Relaxed structures: P42/nmc ZrO2(001) on P4/nmm NaMgAs(001)

8 cells of ZrO2(001) on 5 of NaMgAs(001), with [1-10] along [120]; the film is strained by −4.0% and −4.0% in the plane and +2.1% along its normal. The learned potential PET-MAD placed the film on the substrate, for up to three pairs of terminations. DFT then relaxed up to 6 Å on each side of the interface, with the rest of the substrate held and the rest of the film rigid, and the same atoms of each slab alone.

The interface (30 As, 30 Mg, 30 Na, 112 O and 56 Zr atoms), relaxed in r2SCAN+rVV10:
258
Lattice="4.3654 8.7307 0 -8.7307 4.3654 0 0 0 53.76" pbc="T T F"
Na -4.372 2.186 7.118
Na -0.007 2.186 7.118
Na -4.372 6.552 7.118
Na -0.007 6.552 7.118
Na -4.372 10.917 7.118
As -6.559 4.369 8.039
As -2.193 4.369 8.039
As 2.172 4.369 8.039
As -2.193 8.734 8.039
As 2.172 8.734 8.039
Mg -2.192 2.184 9.598
Mg -4.378 4.365 9.597
Mg -0.012 4.365 9.597
Mg -6.558 6.549 9.598
Mg -2.192 6.549 9.598
Mg 2.173 6.549 9.598
Mg -4.378 8.73 9.597
Mg -0.012 8.73 9.597
Mg 4.353 8.73 9.597
Mg -2.192 10.915 9.598
As -0.008 2.185 11.127
As -4.373 6.55 11.127
As -0.008 6.55 11.127
As -4.373 10.916 11.127
As -0.008 10.916 11.127
Na -6.548 4.365 12.141
Na -2.183 4.365 12.141
Na 2.183 4.365 12.141
Na -2.183 8.731 12.141
Na 2.183 8.731 12.141
Na -4.365 2.183 14.05
Na 0 2.183 14.05
Na -4.365 6.548 14.05
Na 0 6.548 14.05
Na -4.365 10.913 14.05
As -6.548 4.365 15.095
As -2.183 4.365 15.095
As 2.183 4.365 15.095
As -2.183 8.731 15.095
As 2.183 8.731 15.095
Mg 0 0 16.638
Mg -2.183 2.183 16.638
Mg -4.365 4.365 16.638
Mg 0 4.365 16.638
Mg -6.548 6.548 16.638
Mg -2.183 6.548 16.638
Mg 2.183 6.548 16.638
Mg -4.365 8.731 16.638
Mg 0 8.731 16.638
Mg -2.183 10.913 16.638
As -4.365 2.183 18.18
As 0 2.183 18.18
As -4.365 6.548 18.18
As 0 6.548 18.18
As -4.365 10.913 18.18
Na -6.548 4.365 19.225
Na -2.183 4.365 19.225
Na 2.183 4.365 19.225
Na -2.183 8.731 19.225
Na 2.183 8.731 19.225
Na -4.365 2.183 21.134
Na 0 2.183 21.134
Na -4.365 6.548 21.134
Na 0 6.548 21.134
Na -4.365 10.913 21.134
As -2.184 4.349 22.192
As 2.175 4.35 22.16
As -6.546 4.363 22.159
As -2.172 8.742 22.16
As 2.186 8.744 22.192
Mg -0.002 4.342 23.727
Mg -8.725 4.366 23.735
Mg -4.368 4.36 23.733
Mg -6.549 6.524 23.707
Mg 2.174 6.533 23.684
Mg -2.17 6.559 23.683
Mg -4.364 8.728 23.676
Mg 0.006 8.749 23.727
Mg -2.181 10.932 23.706
Mg -2.18 2.181 23.8
As -4.401 2.206 25.291
As 0.037 2.155 25.287
As 0.003 6.546 25.263
As -4.348 6.579 25.265
As -4.378 10.875 25.264
Na -6.487 8.606 26.18
Na -2.231 8.834 26.177
Na -2.177 4.698 26.303
Na 2.181 8.399 26.301
Na -6.53 4.341 26.425
O -5.106 5.007 28.523
O -1.732 5.624 28.526
O 1.814 7.395 28.524
O -6.132 8.396 28.467
O -2.523 9.004 28.474
O -3.51 12.397 28.524
O -0.488 2.498 28.631
O 0.629 10.529 28.632
Zr -5.516 6.753 29.432
Zr -3.113 10.651 29.445
Zr -4.399 3.451 29.539
Zr 2.179 5.698 29.51
Zr -2.081 7.331 29.505
Zr 0.148 0.848 29.552
Zr -0.994 4.101 29.631
Zr 1.101 8.92 29.638
O -3.817 7.039 30.445
O -4.818 10.365 30.448
O 0.589 4.967 30.508
O -7.041 6.031 30.536
O -0.496 8.068 30.505
O -1.566 11.355 30.527
O -2.716 3.737 30.626
O 2.829 9.28 30.627
O -4.868 4.839 31.239
O -1.623 5.967 31.238
O 1.719 7.069 31.24
O -5.95 8.199 31.186
O -2.683 9.208 31.192
O -3.745 12.542 31.24
O -0.497 2.787 31.315
O 0.611 10.229 31.321
Zr 0.051 6.51 32.242
Zr -4.313 8.692 32.232
Zr -2.127 2.145 32.3
Zr 1.187 3.251 32.269
Zr -6.49 4.329 32.278
Zr -3.236 5.386 32.273
Zr 3.346 7.633 32.271
Zr -1.078 9.769 32.267
O 0.601 4.883 33.309
O -7.037 5.97 33.319
O -3.778 7.056 33.283
O -0.495 8.139 33.31
O -4.847 10.329 33.284
O -1.584 11.416 33.318
O -2.683 3.782 33.356
O 2.793 9.238 33.355
O -0.487 2.692 33.899
O -4.864 4.874 33.882
O -1.59 5.964 33.878
O 1.698 7.056 33.879
O -5.947 8.15 33.871
O -2.678 9.235 33.872
O 0.597 10.329 33.901
O -3.758 12.511 33.882
Zr 0.055 1.054 34.943
Zr -4.31 3.236 34.943
Zr -1.036 4.328 34.943
Zr 2.238 5.419 34.943
Zr -5.402 6.511 34.943
Zr -2.128 7.602 34.943
Zr 1.147 8.693 34.943
Zr -3.219 10.876 34.943
O -2.673 3.78 36.022
O 0.601 4.872 36.022
O -7.038 5.963 36.022
O -3.764 7.055 36.022
O -0.49 8.146 36.022
O 2.784 9.237 36.022
O -4.856 10.329 36.022
O -1.582 11.42 36.022
O -0.49 2.69 36.522
O -4.856 4.873 36.522
O -1.581 5.964 36.522
O 1.693 7.055 36.522
O -5.947 8.147 36.522
O -2.673 9.238 36.522
O 0.601 10.329 36.522
O -3.764 12.512 36.522
Zr -2.128 2.143 37.6
Zr 1.146 3.235 37.6
Zr -6.493 4.326 37.6
Zr -3.219 5.417 37.6
Zr 0.055 6.509 37.6
Zr 3.329 7.6 37.6
Zr -4.31 8.691 37.6
Zr -1.036 9.783 37.6
O -2.675 3.78 38.679
O 0.599 4.872 38.679
O -7.04 5.963 38.679
O -3.766 7.055 38.679
O -0.492 8.146 38.679
O 2.782 9.237 38.679
O -4.857 10.329 38.679
O -1.583 11.42 38.679
O -0.494 2.689 39.178
O -4.859 4.871 39.178
O -1.585 5.963 39.178
O 1.689 7.054 39.178
O -5.95 8.145 39.178
O -2.676 9.237 39.178
O 0.598 10.328 39.178
O -3.768 12.511 39.178
Zr 0.055 1.054 40.255
Zr -4.31 3.236 40.255
Zr -1.036 4.328 40.255
Zr 2.238 5.419 40.255
Zr -5.402 6.511 40.255
Zr -2.128 7.602 40.255
Zr 1.147 8.693 40.255
Zr -3.219 10.876 40.255
O -2.673 3.779 41.313
O 0.602 4.871 41.313
O -7.038 5.962 41.313
O -3.764 7.053 41.313
O -0.49 8.145 41.313
O 2.784 9.236 41.313
O -4.855 10.328 41.313
O -1.581 11.419 41.313
O -0.49 2.689 41.875
O -4.855 4.872 41.875
O -1.581 5.963 41.875
O 1.693 7.054 41.875
O -5.946 8.146 41.875
O -2.672 9.237 41.875
O 0.602 10.328 41.875
O -3.764 12.511 41.875
Zr -2.127 2.142 42.928
Zr 1.147 3.233 42.928
Zr -6.493 4.325 42.928
Zr -3.219 5.416 42.928
Zr 0.055 6.507 42.928
Zr 3.329 7.599 42.928
Zr -4.31 8.69 42.928
Zr -1.036 9.781 42.928
O -2.663 3.783 43.957
O 0.611 4.874 43.957
O -7.028 5.965 43.957
O -3.754 7.057 43.957
O -0.48 8.148 43.957
O 2.794 9.239 43.957
O -4.845 10.331 43.957
O -1.571 11.422 43.957
O -0.48 2.692 44.627
O -4.845 4.874 44.627
O -1.571 5.966 44.627
O 1.703 7.057 44.627
O -5.936 8.148 44.627
O -2.662 9.24 44.627
O 0.612 10.331 44.627
O -3.754 12.514 44.627
Zr 0.065 1.056 45.632
Zr -4.3 3.238 45.632
Zr -1.026 4.33 45.632
Zr 2.248 5.421 45.632
Zr -5.391 6.512 45.632
Zr -2.117 7.604 45.632
Zr 1.157 8.695 45.632
Zr -3.209 10.878 45.632
O -2.664 3.79 46.645
O 0.61 4.881 46.645
O -7.03 5.972 46.645
O -3.756 7.064 46.645
O -0.482 8.155 46.645
O 2.792 9.246 46.645
O -4.847 10.338 46.645
O -1.573 11.429 46.645

The strained slab of P42/nmc ZrO2(001) alone (112 O and 56 Zr atoms), relaxed in r2SCAN+rVV10:
168
Lattice="4.3654 8.7307 0 -8.7307 4.3654 0 0 0 32" pbc="T T F"
O -0.561 2.894 6.948
O -4.771 4.616 6.948
O -1.651 6.168 6.947
O 1.773 6.796 6.947
O -5.867 7.887 6.947
O -2.745 9.44 6.948
O 0.686 10.072 6.947
O -3.836 12.714 6.949
Zr -0.02 1.268 7.945
Zr -4.222 2.966 7.944
Zr -1.111 4.543 7.945
Zr 2.324 5.147 7.944
Zr -5.315 6.239 7.945
Zr -2.202 7.816 7.947
Zr 1.234 8.422 7.944
Zr -3.294 11.089 7.947
O -2.667 3.756 8.942
O 0.606 4.845 8.944
O -7.033 5.934 8.942
O -3.76 7.029 8.942
O -0.484 8.123 8.942
O 2.79 9.21 8.942
O -4.852 10.301 8.942
O -1.575 11.394 8.94
O -0.477 2.639 9.663
O -4.858 4.87 9.663
O -1.569 5.918 9.662
O 1.689 7.053 9.663
O -5.95 8.142 9.662
O -2.661 9.19 9.663
O 0.599 10.328 9.663
O -3.751 12.459 9.664
Zr -2.125 2.128 10.682
Zr 1.148 3.219 10.681
Zr -6.491 4.311 10.681
Zr -3.216 5.403 10.681
Zr 0.057 6.494 10.682
Zr 3.331 7.585 10.681
Zr -4.309 8.676 10.681
Zr -1.034 9.768 10.68
O -2.672 3.765 11.732
O 0.601 4.855 11.732
O -7.038 5.946 11.732
O -3.764 7.038 11.731
O -0.49 8.13 11.732
O 2.785 9.22 11.732
O -4.856 10.312 11.732
O -1.58 11.403 11.731
O -0.49 2.674 12.298
O -4.855 4.855 12.298
O -1.581 5.948 12.297
O 1.692 7.037 12.298
O -5.947 8.129 12.298
O -2.673 9.222 12.298
O 0.603 10.312 12.298
O -3.764 12.496 12.298
Zr 0.058 1.037 13.356
Zr -4.307 3.22 13.356
Zr -1.033 4.311 13.356
Zr 2.241 5.402 13.356
Zr -5.398 6.494 13.356
Zr -2.124 7.585 13.356
Zr 1.15 8.677 13.356
Zr -3.216 10.859 13.356
O -2.67 3.764 14.435
O 0.604 4.855 14.435
O -7.035 5.947 14.435
O -3.761 7.038 14.435
O -0.487 8.129 14.435
O 2.787 9.221 14.435
O -4.853 10.312 14.435
O -1.579 11.403 14.435
O -0.487 2.673 14.936
O -4.852 4.856 14.936
O -1.578 5.947 14.936
O 1.696 7.039 14.936
O -5.944 8.13 14.936
O -2.67 9.221 14.936
O 0.604 10.313 14.936
O -3.761 12.495 14.936
Zr -2.124 2.127 16.013
Zr 1.15 3.218 16.013
Zr -6.49 4.309 16.013
Zr -3.216 5.401 16.013
Zr 0.058 6.492 16.013
Zr 3.332 7.583 16.013
Zr -4.307 8.675 16.013
Zr -1.033 9.766 16.013
O -2.671 3.764 17.093
O 0.602 4.855 17.093
O -7.037 5.947 17.093
O -3.763 7.038 17.093
O -0.489 8.129 17.093
O 2.785 9.221 17.093
O -4.854 10.312 17.093
O -1.58 11.403 17.093
O -0.49 2.672 17.592
O -4.856 4.855 17.592
O -1.582 5.946 17.592
O 1.692 7.037 17.592
O -5.947 8.129 17.592
O -2.673 9.22 17.592
O 0.601 10.311 17.592
O -3.764 12.494 17.592
Zr 0.058 1.037 18.669
Zr -4.307 3.22 18.669
Zr -1.033 4.311 18.669
Zr 2.241 5.402 18.669
Zr -5.398 6.494 18.669
Zr -2.124 7.585 18.669
Zr 1.15 8.677 18.669
Zr -3.216 10.859 18.669
O -2.669 3.763 19.726
O 0.605 4.854 19.726
O -7.035 5.945 19.726
O -3.761 7.037 19.726
O -0.487 8.128 19.726
O 2.787 9.219 19.726
O -4.852 10.311 19.726
O -1.578 11.402 19.726
O -0.487 2.672 20.289
O -4.852 4.855 20.289
O -1.578 5.946 20.289
O 1.696 7.038 20.289
O -5.943 8.129 20.289
O -2.669 9.22 20.289
O 0.605 10.312 20.289
O -3.76 12.494 20.289
Zr -2.124 2.125 21.341
Zr 1.15 3.217 21.341
Zr -6.49 4.308 21.341
Zr -3.215 5.399 21.341
Zr 0.059 6.491 21.341
Zr 3.333 7.582 21.341
Zr -4.307 8.673 21.341
Zr -1.033 9.765 21.341
O -2.659 3.766 22.371
O 0.615 4.857 22.371
O -7.025 5.949 22.371
O -3.751 7.04 22.371
O -0.477 8.131 22.371
O 2.797 9.223 22.371
O -4.842 10.314 22.371
O -1.568 11.406 22.371
O -0.477 2.675 23.041
O -4.842 4.858 23.041
O -1.568 5.949 23.041
O 1.706 7.04 23.041
O -5.933 8.132 23.041
O -2.659 9.223 23.041
O 0.615 10.314 23.041
O -3.751 12.497 23.041
Zr 0.069 1.039 24.046
Zr -4.297 3.222 24.046
Zr -1.023 4.313 24.046
Zr 2.251 5.404 24.046
Zr -5.388 6.496 24.046
Zr -2.114 7.587 24.046
Zr 1.16 8.678 24.046
Zr -3.205 10.861 24.046
O -2.661 3.773 25.059
O 0.613 4.864 25.059
O -7.027 5.956 25.059
O -3.753 7.047 25.059
O -0.479 8.138 25.059
O 2.795 9.23 25.059
O -4.844 10.321 25.059
O -1.57 11.412 25.059
